Relaxed crystal structures

CsTbSiS4 (P212121), relaxed in r2SCAN+rVV10:
{"group": "P2_12_12_1", "cell": {"a": 6.319, "b": 6.67, "c": 17.565}, "sites": [["Cs", "4a", -0.002, 0.0103, 0.0316], ["Tb", "4a", 0.2073, 0.5176, 0.728], ["Si", "4a", 0.2102, 0.0198, 0.3336], ["S", "4a", 0.0545, 0.5154, 0.0945], ["S", "4a", 0.0666, 0.7476, 0.8544], ["S", "4a", 0.1044, 0.2458, 0.8455], ["S", "4a", 0.1109, 0.0723, 0.2201]]}

CsYGeS4 (P212121), relaxed in r2SCAN+rVV10:
{"group": "P2_12_12_1", "cell": {"a": 6.413, "b": 6.728, "c": 17.619}, "sites": [["Cs", "4a", -0.0039, 0.0085, 0.0306], ["Y", "4a", 0.2075, 0.5183, 0.7272], ["Ge", "4a", 0.209, 0.0187, 0.3337], ["S", "4a", 0.0632, 0.5144, 0.092], ["S", "4a", 0.0582, 0.7429, 0.8532], ["S", "4a", 0.0962, 0.2522, 0.8448], ["S", "4a", 0.0976, 0.0844, 0.2178]]}

KYSiSe4 (P21), relaxed in r2SCAN+rVV10:
{"group": "P2_1", "cell": {"a": 6.637, "b": 6.911, "c": 8.795, "beta": 107.97}, "sites": [["K", "2a", 0.2449, 0.51, 0.9383], ["Y", "2a", 0.2681, 0.4984, 0.448], ["Si", "2a", 0.2819, 0.0352, 0.678], ["Se", "2a", 0.0841, 0.0359, 0.8436], ["Se", "2a", 0.531, 0.2726, 0.7268], ["Se", "2a", 0.4864, 0.7648, 0.7097], ["Se", "2a", 0.0743, 0.0911, 0.4241]]}

KScGeS4 (P21), relaxed in r2SCAN+rVV10:
{"group": "P2_1", "cell": {"a": 6.23, "b": 6.524, "c": 8.476, "beta": 108.15}, "sites": [["K", "2a", 0.2471, 0.51, 0.9404], ["Sc", "2a", 0.2703, 0.4986, 0.4502], ["Ge", "2a", 0.2773, 0.0303, 0.6693], ["S", "2a", 0.0682, 0.0317, 0.8324], ["S", "2a", 0.5354, 0.274, 0.7109], ["S", "2a", 0.4988, 0.7594, 0.6944], ["S", "2a", 0.0463, 0.102, 0.4217]]}

NaYSiSe4 (P21), relaxed in r2SCAN+rVV10:
{"group": "P2_1", "cell": {"a": 6.638, "b": 6.917, "c": 8.018, "beta": 106.83}, "sites": [["Na", "2a", 0.2483, 0.51, 0.9398], ["Y", "2a", 0.2717, 0.5412, 0.4456], ["Si", "2a", 0.2706, 0.0794, 0.6885], ["Se", "2a", 0.0661, 0.1002, 0.866], ["Se", "2a", 0.5247, 0.3114, 0.7475], ["Se", "2a", 0.474, 0.8086, 0.7286], ["Se", "2a", 0.0736, 0.1364, 0.4099]]}

RbAcGeSe4 (P21), relaxed in r2SCAN+rVV10:
{"group": "P2_1", "cell": {"a": 7.012, "b": 7.097, "c": 9.352, "beta": 108.25}, "sites": [["Rb", "2a", 0.2323, 0.52, 0.9342], ["Ac", "2a", 0.2646, 0.5082, 0.4462], ["Ge", "2a", 0.2942, 0.0301, 0.6905], ["Se", "2a", 0.0982, 0.0305, 0.8501], ["Se", "2a", 0.5269, 0.2796, 0.7348], ["Se", "2a", 0.4987, 0.7608, 0.7265], ["Se", "2a", 0.1037, 0.0567, 0.4318]]}

RbAcSiSe4 (P21), relaxed in r2SCAN+rVV10:
{"group": "P2_1", "cell": {"a": 6.901, "b": 7.019, "c": 9.36, "beta": 108.33}, "sites": [["Rb", "2a", 0.2206, 0.52, 0.9307], ["Ac", "2a", 0.2675, 0.5136, 0.4499], ["Si", "2a", 0.2994, 0.0242, 0.6931], ["Se", "2a", 0.1028, 0.0243, 0.8438], ["Se", "2a", 0.5183, 0.2748, 0.7371], ["Se", "2a", 0.505, 0.7644, 0.733], ["Se", "2a", 0.12, 0.035, 0.4411]]}

NaAcSiSe4 (P21), relaxed in r2SCAN+rVV10:
{"group": "P2_1", "cell": {"a": 6.87, "b": 7.006, "c": 8.395, "beta": 105.48}, "sites": [["Na", "2a", 0.2505, 0.51, 0.9463], ["Ac", "2a", 0.273, 0.5427, 0.4471], ["Si", "2a", 0.2795, 0.0714, 0.7098], ["Se", "2a", 0.0717, 0.1022, 0.873], ["Se", "2a", 0.5165, 0.3068, 0.7636], ["Se", "2a", 0.4683, 0.8009, 0.7555], ["Se", "2a", 0.1214, 0.0898, 0.4319]]}

LiYSiSe4 (P21), relaxed in r2SCAN+rVV10:
{"group": "P2_1", "cell": {"a": 6.568, "b": 7.025, "c": 7.436, "beta": 90.4}, "sites": [["Li", "2a", 0.2755, 0.47, 0.0611], ["Y", "2a", 0.2079, 0.7463, 0.453], ["Si", "2a", 0.2896, 0.2785, 0.6897], ["Se", "2a", 0.097, 0.0123, 0.7315], ["Se", "2a", 0.5635, 0.2966, 0.8736], ["Se", "2a", 0.6058, 0.8273, 0.5975], ["Se", "2a", -0.0636, 0.0127, 0.2447]]}

LiYSiSe4 (Pnma), relaxed in r2SCAN+rVV10:
{"group": "Pnma", "cell": {"a": 13.524, "b": 8.126, "c": 6.373}, "sites": [["Li", "4a", 0, 0, 0], ["Y", "4c", 0.2724, 0.25, 0.9739], ["Si", "4c", 0.0849, 0.25, 0.4026], ["Se", "4c", 0.0862, 0.25, 0.7512], ["Se", "4c", 0.4344, 0.25, 0.2512], ["Se", "8d", 0.1666, 0.0324, 0.2458]]}

LiYSiSe4 (Ama2), relaxed in r2SCAN+rVV10:
{"group": "Ama2", "cell": {"a": 9.976, "b": 9.878, "c": 6.57}, "sites": [["Li", "4b", 0.25, 0.3201, 0.094], ["Y", "4a", 0, 0, 0.0306], ["Si", "4b", 0.25, 0.2192, 0.5447], ["Se", "8c", 0.0653, 0.2254, 0.3451], ["Se", "4b", 0.25, 0.056, 0.7851], ["Se", "4b", 0.25, 0.4156, 0.7295]]}

LiYSiSe4 (P21), relaxed in r2SCAN:
{"group": "P2_1", "cell": {"a": 6.657, "b": 7.092, "c": 7.418, "beta": 91.4}, "sites": [["Li", "2a", 0.2001, 0, 0.417], ["Y", "2a", 0.2926, 0.3719, 0.0521], ["Si", "2a", 0.2101, 0.8299, 0.812], ["Se", "2a", 0.0618, 0.3306, 0.3758], ["Se", "2a", 0.1065, 0.778, 0.0974], ["Se", "2a", 0.3918, 0.0947, 0.763], ["Se", "2a", 0.4361, 0.5967, 0.7557]]}

KYSiSe4 (P212121), relaxed in r2SCAN+rVV10:
{"group": "P2_12_12_1", "cell": {"a": 6.611, "b": 6.9, "c": 16.991}, "sites": [["K", "4a", 0.0283, 0.5054, 0.4689], ["Y", "4a", 0.2907, 0.4773, 0.2248], ["Si", "4a", 0.2105, 0.0144, 0.3382], ["Se", "4a", -0.056, 0.0158, 0.4196], ["Se", "4a", 0.4397, 0.2524, 0.3616], ["Se", "4a", 0.4001, 0.7427, 0.3543], ["Se", "4a", 0.1056, 0.0697, 0.2131]]}

KYSiSe4 (C2/m), relaxed in r2SCAN+rVV10:
{"group": "C2/m", "cell": {"a": 11.88, "b": 8.452, "c": 8.654, "beta": 92.69}, "sites": [["K", "4i", 0.2273, 0.5, 0.4413], ["Y", "4g", 0, 0.2484, 0], ["Si", "4i", 0.3028, 0, 0.1616], ["Se", "8j", 0.381, 0.2172, 0.2753], ["Se", "4i", 0.1108, 0, 0.1862], ["Se", "4i", 0.15, 0.5, 0.0897]]}
